Relaxed structures from a DFT study of As on Al's site at the I2 stacking fault on (0001) in AlN (P63mc)

They can include metastable forms and reference structures, such as a clean host or a free molecule. Learned potentials proposed many of the starting structures, and made any amorphous part.

A guest at one site (Al119AsN120), relaxed in r2SCAN:
240
Lattice="9.3213 -5.3817 0 0 10.7633 0 -1.5536 -0.8969 24.9637" pbc="T T T"
N 4.67 -2.698 1.861
N 7.786 -2.702 1.859
N 3.09 -0.012 1.859
N 6.214 -0.001 1.852
N 1.535 2.68 1.859
N 4.652 2.684 1.861
N 7.767 2.71 1.859
N 0 5.391 1.861
N 3.107 5.38 1.852
N 6.232 5.369 1.859
N 1.554 8.092 1.859
Al 6.228 -3.597 2.477
Al 4.662 -0.9 2.469
Al 7.769 -0.897 2.469
Al 3.093 1.784 2.477
Al 6.213 1.793 2.469
Al 1.553 4.485 2.469
Al 4.66 4.482 2.469
Al 0 7.19 2.477
Al 3.109 7.174 2.469
Al 1.579 -0.913 2.602
N 0 -0.001 2.642
Al 0 1.822 2.602
Al 7.742 4.469 2.602
N 6.218 -3.591 4.37
N 4.677 -0.9 4.359
N 7.761 -0.883 4.359
N 3.103 1.79 4.37
N 6.205 1.779 4.359
N 1.561 4.498 4.359
N 4.644 4.482 4.359
N 0 7.179 4.37
N 3.117 7.16 4.359
N 1.659 -0.959 4.479
N 0 1.914 4.479
N 7.663 4.423 4.479
Al 0 -0.001 4.753
Al 4.66 -2.692 4.964
Al 7.752 -2.663 5.007
Al 3.14 -0.002 5.007
Al 6.214 -0.001 4.967
Al 1.57 2.718 5.007
Al 4.662 2.69 4.964
Al 7.751 2.661 5.007
Al 0 5.379 4.964
Al 3.107 5.38 4.967
Al 6.181 5.38 5.007
Al 1.571 8.043 5.007
N 0 -0.001 6.792
N 4.655 -2.689 6.86
N 7.747 -2.68 6.889
N 3.128 0.01 6.889
N 6.214 -0.001 6.863
N 1.574 2.702 6.889
N 4.667 2.693 6.86
N 7.767 2.666 6.889
N 0 5.373 6.859
N 3.107 5.38 6.863
N 6.193 5.392 6.889
N 1.554 8.047 6.889
Al 1.539 -0.89 7.411
Al 0 1.775 7.411
Al 7.783 4.492 7.411
Al 6.205 -3.584 7.471
Al 4.666 -0.9 7.467
Al 7.767 -0.893 7.467
Al 3.117 1.798 7.471
Al 6.211 1.789 7.467
Al 1.555 4.488 7.467
Al 4.656 4.482 7.467
Al 0 7.163 7.471
Al 3.111 7.171 7.467
N 1.552 -0.897 9.328
N 0 1.791 9.328
N 7.769 4.484 9.329
N 6.211 -3.587 9.361
N 4.665 -0.902 9.359
N 7.769 -0.893 9.359
N 3.111 1.795 9.361
N 6.209 1.791 9.359
N 1.553 4.489 9.359
N 4.656 4.48 9.359
N 0 7.17 9.361
N 3.113 7.172 9.359
Al 7.773 -2.695 9.93
Al 0 -0.001 9.918
Al 3.103 -0.005 9.93
Al 6.214 -0.001 9.948
Al 1.549 2.687 9.93
Al 7.767 2.695 9.93
Al 3.107 5.38 9.948
Al 6.219 5.377 9.93
Al 1.554 8.077 9.93
Al 4.662 -2.693 9.95
Al 4.659 2.689 9.951
Al 0 5.382 9.95
N 7.77 -2.693 11.844
N 0 -0.001 11.836
N 3.106 -0.003 11.844
N 1.551 2.689 11.844
N 7.767 2.692 11.845
N 6.216 5.378 11.845
N 1.554 8.073 11.844
N 4.662 -2.693 11.856
N 6.214 -0.001 11.854
N 4.66 2.689 11.856
N 0 5.381 11.856
N 3.107 5.38 11.854
Al 7.77 -4.487 12.441
Al 3.107 -1.795 12.447
Al 6.217 -1.797 12.448
Al 1.552 0.895 12.44
Al 4.658 0.894 12.448
Al 7.768 0.899 12.449
Al 0 3.586 12.447
Al 3.104 3.585 12.448
Al 6.215 3.587 12.449
Al 1.554 6.281 12.448
Al 4.663 6.275 12.449
Al 0 8.97 12.441
N 7.769 -4.487 14.355
N 3.107 -1.795 14.356
N 6.216 -1.796 14.357
N 1.553 0.895 14.353
N 4.66 0.894 14.357
N 7.768 0.897 14.358
N 0 3.586 14.356
N 3.106 3.586 14.357
N 6.214 3.586 14.359
N 1.554 6.279 14.357
N 4.662 6.276 14.358
N 0 8.969 14.355
Al 6.215 -3.589 14.954
Al 1.554 -0.898 14.952
Al 4.661 -0.899 14.954
Al 7.768 -0.898 14.954
Al 0.001 1.793 14.952
Al 3.106 1.792 14.953
Al 6.213 1.792 14.955
Al 1.553 4.484 14.954
Al 4.659 4.483 14.955
Al 7.768 4.484 14.954
Al 0.001 7.175 14.954
Al 3.108 7.175 14.954
N 1.556 -0.898 16.85
N 4.661 -0.899 16.85
N 7.768 -0.899 16.849
N 0.001 1.794 16.85
N 3.108 1.793 16.848
N 1.553 4.484 16.85
N 3.107 7.175 16.849
N 6.214 -3.588 16.851
N 6.213 1.791 16.851
N 4.658 4.483 16.851
N 7.768 4.483 16.854
N 0.001 7.173 16.851
Al 7.768 -4.482 17.432
Al 3.11 -1.796 17.437
Al 6.214 -1.793 17.437
Al 1.556 0.897 17.433
Al 4.658 0.894 17.437
Al 7.768 0.893 17.433
Al 0.001 3.589 17.437
Al 3.104 3.585 17.437
Al 6.211 3.584 17.432
Al 1.556 6.276 17.437
Al 4.659 6.278 17.433
Al 0.004 8.966 17.432
N 7.768 -4.479 19.331
N 3.112 -1.797 19.334
N 6.214 -1.791 19.335
N 1.557 0.898 19.329
N 4.657 0.893 19.334
N 7.768 0.891 19.329
N 0.001 3.591 19.334
N 3.103 3.584 19.334
N 6.208 3.583 19.331
N 1.557 6.274 19.335
N 4.657 6.279 19.329
N 0.006 8.965 19.331
Al 6.207 -3.584 19.912
Al 1.562 -0.894 19.912
Al 4.661 -0.898 19.931
Al 7.768 -0.899 19.928
Al 0.008 1.798 19.912
Al 3.108 1.793 19.928
Al 6.213 1.783 19.912
Al 1.554 4.483 19.931
Al 4.652 4.487 19.912
Al 7.768 4.483 19.888
Al 0.001 7.165 19.912
Al 3.106 7.175 19.928
N 6.205 -3.585 21.807
N 1.562 -0.892 21.808
N 4.661 -0.898 21.832
N 7.768 -0.901 21.829
N 0.01 1.797 21.808
N 3.109 1.794 21.829
N 6.216 1.782 21.807
N 1.554 4.483 21.832
N 4.652 4.49 21.807
N 7.768 4.483 21.777
N -0.001 7.164 21.807
N 3.105 7.175 21.829
Al 7.768 -4.482 22.333
Al 6.211 3.584 22.333
Al 0.003 8.966 22.333
Al 3.106 -1.795 22.422
Al 6.215 -1.797 22.422
Al 1.555 0.896 22.417
Al 4.662 0.897 22.422
Al 7.768 0.894 22.417
Al 0 3.585 22.422
Al 3.109 3.587 22.422
Al 1.552 6.278 22.422
Al 4.659 6.278 22.417
N 7.768 -4.479 24.224
N 6.208 3.583 24.224
N 0.006 8.964 24.224
N 3.101 -1.795 24.322
N 6.218 -1.801 24.322
N 1.549 0.893 24.321
N 4.664 0.901 24.322
N 7.768 0.902 24.321
N -0.003 3.581 24.322
N 3.114 3.586 24.322
N 1.551 6.283 24.322
N 4.666 6.274 24.321
Al 6.205 -3.586 24.933
Al 1.561 -0.892 24.933
Al 4.661 -0.898 24.926
Al 7.768 -0.896 24.932
Al 0.009 1.796 24.933
Al 3.106 1.792 24.932
Al 6.216 1.783 24.933
Al 1.554 4.483 24.926
Al 4.653 4.489 24.933
Al -0.001 7.165 24.933
Al 3.109 7.173 24.932
As -1.553 9.865 24.956
